Relaxed structures from a DFT study of an O vacancy in amorphous In-Zn oxide (In:Zn = 5:1)

They can include metastable forms and reference structures, such as a clean host or a free molecule. Learned potentials proposed many of the starting structures, and made any amorphous part.

A periodic cell (In60O101Zn12), relaxed in r2SCAN:
173
Lattice="13.2983 0 0 0 13.2983 0 0 0 13.2983" pbc="T T T"
In 2.849 0.782 0.002
O 5.903 11.181 0.082
In 12.508 5.319 0.259
O 11.06 6.902 0.334
In 0.687 11.7 0.345
Zn 6.297 13.113 0.26
In 6.847 5.353 0.426
In 7.913 10.407 0.369
In 4.304 7.503 0.508
O 0.736 0.615 0.58
O 0.453 3.666 0.564
O 8.611 8.353 0.573
O 3.203 2.696 0.747
In 10.918 9.011 0.737
O 0.642 6.757 0.937
O 12.982 9.833 0.942
O 2.868 12.129 0.866
In 10.062 13.043 0.88
O 2.922 8.902 1.13
O 10.039 10.914 1.192
O 3.406 5.508 1.418
Zn 10.055 3.938 1.556
O 11.54 1.143 1.739
In 5.082 2.648 1.747
O 6.014 7.046 1.691
O 6.108 0.915 1.855
O 8.745 5.582 1.914
In 1.887 3.782 2.087
O 6.168 4.38 2.221
O 11.661 4.889 2.309
O 8.947 2.703 2.544
Zn 10.565 6.489 2.478
In 7.89 7.825 2.517
O 0.732 11.824 2.544
O 7.611 10.007 2.591
In 0.095 0.553 2.7
Zn 4.856 5.796 2.813
In 1.318 7.24 2.767
Zn 2.765 11.877 2.821
O 10.208 8.405 2.854
Zn 13.042 10.217 2.925
O 9.261 13.014 2.855
In 7.516 1.059 3.302
O 0.903 2.351 3.302
In 9.535 10.789 3.253
O 3.699 3.068 3.39
In 7.842 4.378 3.511
O 1.141 5.242 3.549
In 10.459 1.501 3.586
O 0.046 8.511 3.733
O 3.054 7.429 3.83
O 4.175 10.953 3.823
O 11.456 10.522 4.135
O 2.821 13.284 4.119
O 12.098 0.293 4.314
In 12.437 4.674 4.311
O 7.656 6.625 4.281
In 6.474 10.619 4.346
O 6.652 2.736 4.45
O 6.584 12.759 4.415
O 11.068 6.282 4.634
O 5.745 8.731 4.636
O 11.356 2.988 4.732
O 4.803 5.512 4.736
In 2.313 1.866 4.756
In 11.518 8.376 4.808
In 3.717 9.156 4.776
O 8.83 1.343 4.994
In 2.663 5.595 4.994
O 8.529 10.908 5.127
In 4.856 3.41 5.202
In 4.582 12.815 5.17
O 8.686 4.324 5.387
Zn 6.057 6.991 5.387
In 11.899 11.985 5.585
In 9.195 6.244 5.762
O 2.745 3.684 5.899
In 8.303 12.912 5.921
O 4.174 1.422 5.983
O 9.781 8.273 6.069
O 0.667 1.507 6.265
O 13.288 4.7 6.286
In 11.859 1.879 6.36
In 7.833 2.732 6.434
O 5.398 11.39 6.468
O 10.662 0.175 6.598
O 2.089 6.56 6.635
O 0.364 11.541 6.57
O 12.499 8.222 6.772
O 3.226 9.295 6.75
Zn 9.155 10.05 6.85
O 6.921 0.841 7.183
O 5.755 3.618 7.152
O 11.018 10.795 7.162
In 1.245 3.325 7.334
O 5.599 7.112 7.276
In 0.143 6.466 7.453
O 8.548 11.853 7.7
In 1.084 13.217 7.699
In 5.002 1.68 7.903
O 8.94 6.158 7.895
In 3.409 7.493 7.872
In 12.851 10.007 7.874
In 10.393 7.69 8.081
In 4.043 10.731 8.08
O 11.672 2.861 8.175
In 6.654 12.229 8.362
In 10.491 12.465 8.446
O 2.106 1.726 8.501
In 5.752 5.322 8.481
Zn 6.839 8.433 8.518
O 8.688 9.058 8.531
In 9.556 2.699 8.632
O 2.391 11.899 8.614
O 4.737 12.997 8.616
O 11.838 6.198 8.854
O 12.633 13.007 8.894
O 5.987 10.227 8.975
O 1.327 7.207 9.079
O 0.871 4.197 9.199
O 3.91 5.947 9.347
O 11.43 9.007 9.364
O 3.68 8.901 9.469
O 10.003 0.91 9.676
O 7.049 4.228 9.695
O 0.541 10.316 9.669
In 12.102 4.194 9.803
O 6.605 6.996 9.823
O 4.932 2.164 9.945
In 8.471 5.745 10.006
O 10.013 4.101 10.185
In 1.637 2.383 10.411
In 1.798 8.792 10.372
In 9.522 9.65 10.438
O 10.146 11.716 10.4
In 1.726 5.696 10.508
O 6.815 12.66 10.494
In 1.796 11.858 10.602
In 4.633 0.18 10.67
In 11.946 0.336 10.735
O 9.695 7.262 10.788
In 11.813 7.325 10.795
In 4.736 7.373 10.784
O 12.916 2.233 11.109
Zn 12.407 10.292 11.145
In 6.017 10.605 11.099
O 4.034 11.492 11.126
In 8.756 0.01 11.208
O 2.394 0.554 11.231
In 6.418 2.89 11.174
O 2.549 3.99 11.368
O 12.877 5.525 11.389
O 0.063 8.438 11.538
O 7.873 9.961 11.618
O 8.182 2.025 11.697
O 13.173 12.08 11.704
O 2.624 7.239 11.755
Zn 9.442 3.458 11.975
O 10.924 9.419 12.005
O 4.958 8.917 12.227
O 1.885 10.336 12.24
O 8.324 5.237 12.271
O 10.835 0.647 12.466
O 5.133 6.085 12.471
O 4.879 0.777 12.649
Zn 9.289 6.905 12.731
In 3.804 4.454 12.865
O 5.737 3.558 13.034
In 3.859 10.56 13.143
O 10.943 3.683 13.16
O 8.229 12.635 13.196
In 12.433 2.103 13.272
In 1.16 8.484 13.263

A periodic cell (In60O101Zn12), relaxed in HSE06:
173
Lattice="13.2983 0 0 0 13.2983 0 0 0 13.2983" pbc="T T T"
O 5.91 11.159 0.088
In 12.511 5.323 0.258
O 11.072 6.911 0.344
In 0.707 11.685 0.345
Zn 6.297 13.097 0.267
In 6.831 5.337 0.409
In 7.919 10.399 0.36
In 4.343 7.512 0.506
O 0.735 0.594 0.574
O 0.438 3.668 0.584
O 8.617 8.355 0.571
O 3.202 2.678 0.741
In 10.921 9.017 0.727
O 0.656 6.76 0.934
O 12.99 9.826 0.927
O 2.875 12.118 0.863
In 10.054 13.033 0.885
O 2.958 8.898 1.084
O 10.037 10.909 1.204
O 3.41 5.467 1.414
Zn 10.087 3.936 1.593
O 11.532 1.139 1.731
In 5.077 2.636 1.724
O 6.03 7.013 1.678
O 6.151 0.945 1.84
O 8.76 5.583 1.941
In 1.889 3.756 2.087
O 6.205 4.341 2.196
O 11.683 4.913 2.329
Zn 10.575 6.504 2.477
In 7.912 7.805 2.504
O 0.739 11.814 2.533
O 8.979 2.698 2.586
O 7.611 9.986 2.577
In 0.086 0.537 2.673
Zn 4.867 5.724 2.78
In 1.26 7.206 2.79
Zn 2.771 11.888 2.828
O 9.25 13.008 2.846
O 10.201 8.413 2.855
Zn 13.015 10.223 2.916
In 7.527 1.074 3.304
O 0.96 2.29 3.274
In 9.527 10.78 3.257
O 3.731 3.045 3.387
In 7.861 4.374 3.511
In 10.469 1.464 3.608
O 1.141 5.215 3.562
O 13.296 8.501 3.704
O 4.174 10.936 3.827
O 2.974 7.452 3.861
O 11.438 10.529 4.153
O 2.841 13.268 4.157
O 12.095 0.245 4.259
In 12.42 4.688 4.337
O 7.665 6.647 4.288
In 6.443 10.606 4.279
O 6.55 12.748 4.383
O 6.676 2.743 4.468
O 5.714 8.74 4.638
O 11.403 2.959 4.717
O 4.788 5.5 4.705
O 11.072 6.295 4.661
In 2.324 1.852 4.762
In 11.516 8.387 4.825
In 3.697 9.155 4.78
O 8.831 1.291 5.007
In 2.666 5.595 4.993
O 8.483 10.894 5.108
In 4.866 3.399 5.203
In 4.581 12.815 5.199
O 8.694 4.339 5.382
Zn 6.04 6.994 5.367
In 11.909 12.004 5.592
In 9.195 6.255 5.765
O 2.739 3.676 5.881
In 8.195 12.881 5.892
O 4.186 1.429 5.999
O 9.804 8.275 6.096
O 0.671 1.523 6.277
O 13.287 4.714 6.303
In 11.882 1.927 6.39
In 7.871 2.728 6.428
O 5.38 11.414 6.494
O 10.751 0.213 6.611
O 0.353 11.565 6.596
O 2.116 6.52 6.66
O 12.55 8.263 6.754
O 3.241 9.293 6.754
Zn 9.161 10.073 6.846
O 6.915 0.837 7.169
O 5.751 3.626 7.151
O 11.012 10.828 7.168
In 1.268 3.343 7.34
O 5.59 7.093 7.265
In 0.151 6.502 7.433
O 8.539 11.888 7.675
In 1.061 13.229 7.729
In 5.051 1.681 7.903
O 8.934 6.181 7.894
In 3.425 7.492 7.867
In 12.834 10.031 7.878
In 10.364 7.707 8.103
In 4.033 10.737 8.082
O 11.64 2.902 8.183
In 6.654 12.228 8.387
In 10.482 12.506 8.432
O 2.038 1.735 8.529
In 5.744 5.327 8.473
Zn 6.838 8.451 8.541
O 8.686 9.087 8.541
In 9.545 2.698 8.645
O 2.399 11.922 8.627
O 4.754 13.017 8.636
O 11.84 6.24 8.829
O 12.626 13 8.927
O 5.971 10.242 8.988
O 1.318 7.189 9.078
O 0.847 4.193 9.206
O 3.919 5.952 9.341
O 11.422 9.015 9.358
O 3.667 8.892 9.46
O 10.003 0.922 9.685
O 7.033 4.266 9.705
O 0.555 10.303 9.657
In 12.075 4.262 9.752
O 6.592 7.008 9.822
O 4.974 2.152 9.942
In 8.459 5.763 10.001
O 10.002 4.123 10.175
In 1.595 2.377 10.434
In 1.79 8.774 10.353
In 9.53 9.685 10.438
O 10.122 11.737 10.375
In 1.712 5.688 10.498
O 6.83 12.657 10.5
In 1.804 11.849 10.605
In 4.633 0.186 10.677
In 11.942 0.312 10.76
O 9.706 7.252 10.778
In 11.815 7.346 10.783
In 4.72 7.368 10.78
In 6.025 10.611 11.106
O 4.05 11.496 11.134
In 8.76 0.025 11.215
O 2.397 0.55 11.232
O 12.917 2.183 11.154
In 6.433 2.908 11.16
Zn 12.435 10.281 11.159
O 2.527 3.99 11.367
O 12.848 5.535 11.376
O 0.068 8.434 11.541
O 7.876 9.96 11.616
O 8.186 2.043 11.685
O 2.605 7.232 11.725
O 13.189 12.063 11.713
Zn 9.454 3.479 11.971
O 10.924 9.422 11.998
O 4.964 8.91 12.209
O 1.894 10.332 12.232
O 8.314 5.251 12.283
O 10.821 0.617 12.472
O 5.106 6.084 12.473
O 4.864 0.748 12.66
Zn 9.303 6.91 12.727
In 3.785 4.448 12.858
O 5.713 3.563 13.004
In 3.864 10.556 13.127
O 10.944 3.68 13.181
O 8.236 12.624 13.19
In 2.841 0.766 13.293
In 12.428 2.101 13.28
In 1.183 8.473 13.254

A periodic cell (In60O101Zn12), relaxed in r2SCAN:
173
Lattice="13.2983 0 0 0 13.2983 0 0 0 13.2983" pbc="T T T"
O 5.936 11.21 0.047
Zn 6.303 13.133 0.239
In 12.557 5.333 0.27
In 0.75 11.702 0.308
In 7.955 10.455 0.386
In 6.812 5.417 0.485
In 4.369 7.562 0.486
O 0.783 0.619 0.552
O 0.493 3.687 0.621
O 8.649 8.38 0.571
In 10.968 8.982 0.734
O 3.261 2.687 0.823
O 2.964 12.186 0.788
O 0.647 6.804 0.929
O 13.017 9.83 0.907
In 10.14 13.062 0.877
O 2.979 8.953 1.055
O 10.092 10.921 1.181
O 3.355 5.579 1.446
Zn 10.11 3.947 1.615
O 11.568 1.221 1.701
O 6.026 7.13 1.709
O 6.133 0.957 1.806
In 5.095 2.693 1.948
O 8.77 5.587 1.911
In 1.905 3.783 2.182
O 6.066 4.525 2.282
O 11.692 4.962 2.331
In 7.908 7.89 2.524
O 0.824 11.79 2.494
O 8.966 2.74 2.564
O 7.685 10.061 2.584
In 0.146 0.535 2.658
Zn 10.508 6.431 2.722
In 1.384 7.162 2.773
O 10.286 8.348 2.809
Zn 2.85 11.897 2.751
O 9.286 13.033 2.818
Zn 4.693 5.955 2.924
Zn 13.102 10.189 2.911
In 7.559 1.03 3.254
O 0.847 2.354 3.333
In 9.618 10.856 3.259
O 3.622 3.11 3.44
In 7.778 4.407 3.474
In 10.534 1.518 3.599
O 1.205 5.244 3.67
O 0.069 8.452 3.684
O 3.14 7.41 3.785
O 4.243 10.972 3.775
O 2.948 0.071 3.959
O 12.011 0.08 4.061
O 11.509 10.47 4.15
O 6.489 2.692 4.298
In 12.507 4.645 4.332
O 7.732 6.717 4.27
In 6.534 10.646 4.354
O 6.64 12.767 4.408
O 5.811 8.755 4.631
O 11.057 6.218 4.722
In 3.772 9.163 4.687
In 2.272 1.84 4.802
O 11.395 2.985 4.837
O 4.779 5.557 4.827
In 11.577 8.355 4.84
O 8.847 1.392 4.938
O 8.594 10.918 5.126
In 4.629 12.859 5.117
In 4.749 3.491 5.224
O 8.392 4.383 5.404
In 2.501 5.734 5.444
Zn 6.089 6.991 5.371
In 11.965 12.033 5.568
In 9.158 6.216 5.823
O 4.179 1.44 5.942
In 8.436 12.934 5.942
O 2.67 3.671 6.024
O 0.75 1.345 6.205
O 0.221 4.941 6.24
O 9.868 8.219 6.171
In 7.579 2.664 6.272
O 5.371 11.411 6.449
O 0.394 11.476 6.534
O 10.623 0.152 6.553
In 11.019 2.205 6.71
O 12.696 8.243 6.688
O 3.215 9.207 6.654
Zn 9.185 10.028 6.861
O 11.039 10.809 7.123
O 7.088 0.818 7.16
O 5.672 3.551 7.191
In 0.96 3.173 7.327
O 5.718 7.093 7.286
O 9.244 2.891 7.496
In 13.262 6.475 7.57
In 1.084 13.163 7.637
In 3.395 7.314 7.678
O 8.551 11.796 7.727
In 12.839 9.989 7.844
O 8.824 6.133 7.942
In 4.438 1.821 7.973
In 4.035 10.619 8.005
O 12.279 2.872 8.146
In 10.266 7.635 8.238
In 6.615 12.289 8.255
In 10.501 12.438 8.425
O 2.246 1.73 8.47
In 5.82 5.264 8.468
Zn 6.817 8.379 8.479
O 8.648 9.058 8.563
O 2.448 11.89 8.576
O 4.744 13.123 8.556
O 1.435 7.101 8.884
O 5.978 10.228 8.928
O 12.646 12.956 8.879
O 11.745 6.157 8.95
O 0.97 4.171 9.234
O 3.96 5.867 9.3
O 3.684 8.774 9.316
O 11.449 8.971 9.349
In 8.876 2.61 9.433
O 0.585 10.288 9.613
O 10.013 0.865 9.677
O 7.137 4.03 9.718
O 6.609 6.896 9.837
In 12.133 4.114 9.86
O 4.756 2.244 10.006
In 8.438 5.728 10.062
In 1.809 8.72 10.231
O 10.047 4.132 10.325
In 1.737 2.401 10.393
In 9.556 9.65 10.439
O 10.224 11.686 10.391
O 6.847 12.668 10.43
In 1.776 5.645 10.489
In 4.65 0.153 10.599
In 1.83 11.832 10.561
In 12.001 0.314 10.724
In 4.713 7.334 10.727
O 9.633 7.304 10.747
In 11.757 7.289 11.005
In 6.066 10.599 11.032
O 12.977 2.215 11.108
Zn 12.46 10.261 11.098
O 4.076 11.481 11.074
O 2.436 0.54 11.22
In 8.805 13.155 11.207
In 6.221 2.751 11.347
O 12.943 5.481 11.383
O 8.206 2.076 11.454
O 2.586 3.977 11.453
O 0.126 8.405 11.46
O 2.638 7.238 11.65
O 7.941 10.077 11.627
O 13.214 12.061 11.668
O 10.974 9.42 11.993
Zn 9.426 3.577 12.138
O 5.003 8.92 12.133
O 1.917 10.349 12.206
O 8.29 5.264 12.311
O 10.855 0.638 12.431
O 5.026 0.904 12.509
O 5.122 6.097 12.483
Zn 9.254 6.934 12.733
In 3.796 4.476 12.973
In 3.899 10.57 13.079
O 5.766 3.6 13.151
O 10.985 3.686 13.215
O 11.165 6.932 13.249
In 1.196 8.499 13.215
O 8.267 12.693 13.209
In 2.931 0.834 13.267
In 12.502 2.12 13.261

A periodic cell (In60O101Zn12), relaxed in HSE06:
173
Lattice="13.2983 0 0 0 13.2983 0 0 0 13.2983" pbc="T T T"
O 5.946 11.183 0.059
In 12.567 5.337 0.28
In 0.76 11.689 0.31
Zn 6.3 13.116 0.253
In 7.96 10.443 0.371
In 6.796 5.394 0.469
In 4.414 7.579 0.468
O 0.771 0.597 0.552
O 0.475 3.681 0.646
O 8.645 8.376 0.569
In 10.971 8.987 0.727
O 3.255 2.664 0.813
O 2.953 12.163 0.802
O 0.665 6.811 0.933
O 13.026 9.824 0.9
In 10.128 13.056 0.871
O 3.013 8.941 1.008
O 10.083 10.919 1.183
O 3.354 5.513 1.446
Zn 10.131 3.955 1.641
O 11.561 1.206 1.705
O 6.038 7.094 1.691
O 6.177 0.982 1.802
In 5.082 2.669 1.917
O 8.777 5.579 1.936
In 1.91 3.755 2.188
O 6.099 4.471 2.251
O 11.709 4.98 2.35
In 7.922 7.875 2.507
O 0.815 11.788 2.496
In 0.125 0.515 2.649
O 8.989 2.743 2.593
O 7.689 10.042 2.572
Zn 10.507 6.438 2.731
In 1.337 7.14 2.8
O 10.294 8.355 2.79
Zn 2.855 11.903 2.774
O 9.279 13.03 2.804
Zn 4.692 5.88 2.886
Zn 13.083 10.188 2.909
In 7.56 1.028 3.272
O 0.902 2.289 3.315
In 9.605 10.86 3.253
O 3.647 3.08 3.431
In 7.786 4.387 3.477
In 10.534 1.507 3.604
O 1.194 5.222 3.679
O 0.033 8.444 3.684
O 3.088 7.423 3.792
O 4.249 10.947 3.783
O 2.968 0.04 4.022
O 12.01 0.085 4.076
O 11.487 10.481 4.157
O 6.502 2.689 4.324
O 7.744 6.745 4.266
In 6.517 10.645 4.294
In 12.489 4.664 4.358
O 6.618 12.752 4.396
O 5.802 8.775 4.647
O 11.046 6.23 4.736
In 3.768 9.151 4.69
In 2.282 1.818 4.816
O 11.408 2.978 4.835
O 4.777 5.539 4.792
In 11.564 8.369 4.848
O 8.851 1.369 4.935
O 8.572 10.929 5.11
In 4.748 3.476 5.223
In 4.643 12.87 5.161
Zn 6.079 6.991 5.346
O 8.347 4.411 5.419
In 2.523 5.73 5.435
In 11.949 12.039 5.576
In 9.148 6.232 5.821
In 8.423 12.926 5.942
O 4.181 1.452 5.969
O 2.656 3.668 6
O 0.781 1.347 6.24
O 9.871 8.229 6.172
In 7.574 2.658 6.271
O 0.206 4.95 6.253
O 5.334 11.445 6.501
O 10.627 0.161 6.565
O 0.365 11.492 6.554
In 11.023 2.207 6.704
O 12.68 8.263 6.702
O 3.224 9.2 6.652
Zn 9.176 10.045 6.862
O 7.079 0.804 7.121
O 11.029 10.828 7.136
O 5.657 3.556 7.197
In 0.964 3.184 7.332
O 5.737 7.087 7.27
O 9.239 2.859 7.487
In 13.269 6.497 7.558
In 3.392 7.305 7.668
O 8.532 11.813 7.727
In 1.072 13.16 7.658
O 8.876 6.151 7.936
In 12.822 10.007 7.853
In 4.413 1.848 8.001
In 4.018 10.603 8.007
O 12.268 2.904 8.128
In 10.287 7.663 8.227
In 6.59 12.305 8.254
In 5.821 5.281 8.444
In 10.484 12.454 8.43
O 2.246 1.767 8.497
Zn 6.816 8.392 8.483
O 8.658 9.061 8.569
O 2.458 11.907 8.584
O 4.757 13.183 8.601
O 11.767 6.188 8.946
O 1.436 7.082 8.88
O 5.961 10.237 8.934
O 12.634 12.968 8.893
O 0.955 4.168 9.244
O 3.98 5.875 9.282
O 3.67 8.765 9.304
In 8.929 2.628 9.43
O 11.447 8.987 9.356
O 0.606 10.279 9.599
O 10.014 0.867 9.693
O 7.172 4.07 9.678
In 12.136 4.149 9.833
O 6.607 6.9 9.828
O 4.791 2.263 10.031
In 8.447 5.762 10.036
In 1.8 8.701 10.211
O 10.064 4.156 10.315
In 1.712 2.4 10.413
In 9.558 9.659 10.442
O 10.194 11.692 10.38
O 6.852 12.662 10.43
In 1.753 5.642 10.492
In 4.669 0.177 10.633
In 1.851 11.825 10.567
In 12.01 0.301 10.743
In 4.702 7.328 10.713
O 9.647 7.301 10.752
In 11.761 7.298 11.011
In 6.07 10.605 11.026
O 12.975 2.197 11.124
Zn 12.481 10.251 11.105
O 4.09 11.494 11.084
O 2.427 0.541 11.222
In 8.795 13.159 11.194
In 6.271 2.848 11.282
O 8.213 2.109 11.42
O 12.931 5.488 11.385
O 2.567 3.984 11.451
O 0.133 8.403 11.463
O 2.625 7.232 11.615
O 7.935 10.063 11.621
O 13.23 12.047 11.667
O 10.975 9.42 11.993
Zn 9.445 3.611 12.128
O 5.006 8.916 12.106
O 1.923 10.351 12.205
O 8.276 5.272 12.313
O 10.875 0.621 12.444
O 5.097 6.094 12.481
O 4.973 0.843 12.562
Zn 9.264 6.934 12.731
In 3.782 4.458 12.964
O 5.75 3.6 13.098
In 3.905 10.574 13.065
O 10.986 3.684 13.233
In 1.216 8.493 13.209
O 8.275 12.688 13.187
In 2.913 0.806 13.269
In 12.497 2.115 13.271
O 11.179 6.936 13.252

A periodic cell (In60O101Zn12), relaxed in r2SCAN:
173
Lattice="13.2983 0 0 0 13.2983 0 0 0 13.2983" pbc="T T T"
In 1.189 8.51 0.002
O 5.953 11.187 0.039
Zn 6.311 13.111 0.172
In 12.481 5.34 0.272
In 0.762 11.714 0.321
O 11.004 6.883 0.441
In 7.931 10.39 0.38
O 0.74 0.635 0.511
O 0.438 3.688 0.542
In 6.937 5.598 0.506
In 4.191 7.368 0.48
O 8.446 8.306 0.574
In 11.02 9.017 0.784
O 2.921 12.143 0.769
O 3.323 2.592 0.916
In 10.125 13.046 0.876
O 0.589 6.802 0.971
O 13.051 9.887 0.992
O 2.971 8.916 1.107
O 10.034 10.902 1.159
O 3.384 5.421 1.302
O 6.205 0.928 1.72
O 11.47 1.394 1.716
Zn 10.454 3.431 1.671
O 5.882 7.018 1.785
O 6.037 4.168 1.864
In 1.874 3.876 2.018
O 8.515 5.733 2.071
O 11.626 4.817 2.336
In 4.819 2.237 2.415
O 8.957 2.614 2.505
Zn 10.416 6.398 2.457
O 0.812 11.944 2.528
In 0.064 0.662 2.585
In 7.775 7.878 2.558
O 7.616 10.05 2.643
Zn 2.808 12.161 2.741
Zn 4.787 5.561 2.751
In 1.21 7.263 2.828
O 10.268 8.438 2.808
O 9.352 12.964 2.851
Zn 13.104 10.346 2.992
In 7.585 0.876 3.162
O 0.92 2.39 3.251
In 7.685 4.15 3.258
In 9.585 10.718 3.252
O 3.522 0.593 3.449
O 3.522 3.468 3.531
O 1.056 5.263 3.544
In 10.491 1.4 3.722
O 0.047 8.612 3.792
O 2.923 7.471 3.894
O 12.067 0.103 4.07
O 3.695 11.199 4.115
O 6.288 2.578 4.164
O 11.484 10.535 4.158
In 12.378 4.654 4.347
O 6.655 12.676 4.346
O 7.638 7.125 4.471
O 10.935 6.238 4.582
O 5.488 8.867 4.581
In 6.59 10.552 4.554
In 2.31 1.907 4.73
O 4.783 5.579 4.715
O 11.283 2.961 4.848
In 11.5 8.354 4.775
In 3.471 9.259 4.803
O 8.713 1.389 4.903
In 2.58 5.567 5.005
In 4.69 12.879 5.075
O 8.06 4.461 5.248
O 8.621 10.917 5.167
In 4.77 3.54 5.333
Zn 5.916 7.127 5.333
In 11.966 12.039 5.578
In 9.058 6.243 5.705
In 8.402 12.931 5.945
O 4.115 1.387 5.952
O 2.69 3.697 6.039
O 0.837 1.338 6.13
O 9.833 8.283 6.066
O 13.294 4.781 6.247
In 7.583 2.688 6.26
O 5.498 11.432 6.438
O 10.596 0.18 6.504
O 0.422 11.48 6.504
O 2.146 6.627 6.644
In 11.074 2.23 6.757
O 12.52 8.171 6.792
O 3.228 9.305 6.837
Zn 9.232 10.034 6.883
O 7.035 0.839 7.14
O 5.696 3.544 7.209
O 11.089 10.815 7.155
In 0.989 3.189 7.311
O 5.643 7.117 7.289
O 9.26 2.929 7.448
In 0.247 6.456 7.509
In 1.091 13.189 7.619
O 8.587 11.82 7.734
O 9 6.166 7.84
In 12.919 9.99 7.846
In 3.486 7.471 7.914
In 4.462 1.715 7.974
In 10.505 7.66 8
In 4.093 10.752 8.069
O 12.361 2.734 8.212
In 6.676 12.29 8.299
In 10.523 12.449 8.415
O 2.264 1.732 8.452
In 5.848 5.3 8.47
Zn 6.893 8.419 8.491
O 8.759 9.008 8.547
O 2.411 11.916 8.578
O 4.748 12.988 8.58
O 11.896 6.134 8.849
O 12.649 12.936 8.843
O 6.042 10.226 8.927
O 1.412 7.131 9.174
O 1.022 4.194 9.253
In 8.883 2.634 9.405
O 4.031 5.897 9.389
O 11.499 8.972 9.358
O 3.775 8.85 9.521
O 7.231 4.129 9.618
O 0.621 10.258 9.65
O 10.014 0.874 9.661
In 12.18 4.119 9.816
O 6.703 6.936 9.808
O 4.945 2.152 9.922
In 8.576 5.794 9.946
O 10.094 4.146 10.268
In 1.76 2.41 10.379
In 1.885 8.755 10.409
In 9.611 9.611 10.433
O 10.258 11.69 10.393
O 6.869 12.64 10.453
In 4.738 0.154 10.643
In 1.833 5.626 10.628
In 1.863 11.836 10.57
In 12.014 0.266 10.702
In 11.916 7.276 10.732
In 4.833 7.313 10.817
O 9.782 7.267 10.803
O 12.99 2.18 11.041
In 6.071 10.546 11.05
Zn 12.478 10.24 11.13
O 4.103 11.473 11.096
O 2.446 0.544 11.197
In 8.811 13.179 11.196
O 8.175 2.135 11.394
In 6.216 3.038 11.354
O 12.905 5.49 11.42
O 2.595 3.918 11.559
O 0.12 8.404 11.56
O 7.974 10.054 11.601
O 13.242 12.041 11.674
O 2.717 7.218 11.833
O 10.987 9.398 12.045
Zn 9.407 3.631 12.1
O 5.061 8.87 12.226
O 1.948 10.31 12.21
O 8.329 5.301 12.294
O 10.921 0.6 12.454
O 5.246 6.001 12.513
O 4.957 0.865 12.572
Zn 9.323 7.003 12.71
In 4.143 4.149 12.917
In 12.517 2.109 13.141
O 10.993 3.658 13.137
In 3.922 10.503 13.118
In 2.918 0.804 13.246
O 8.28 12.711 13.19
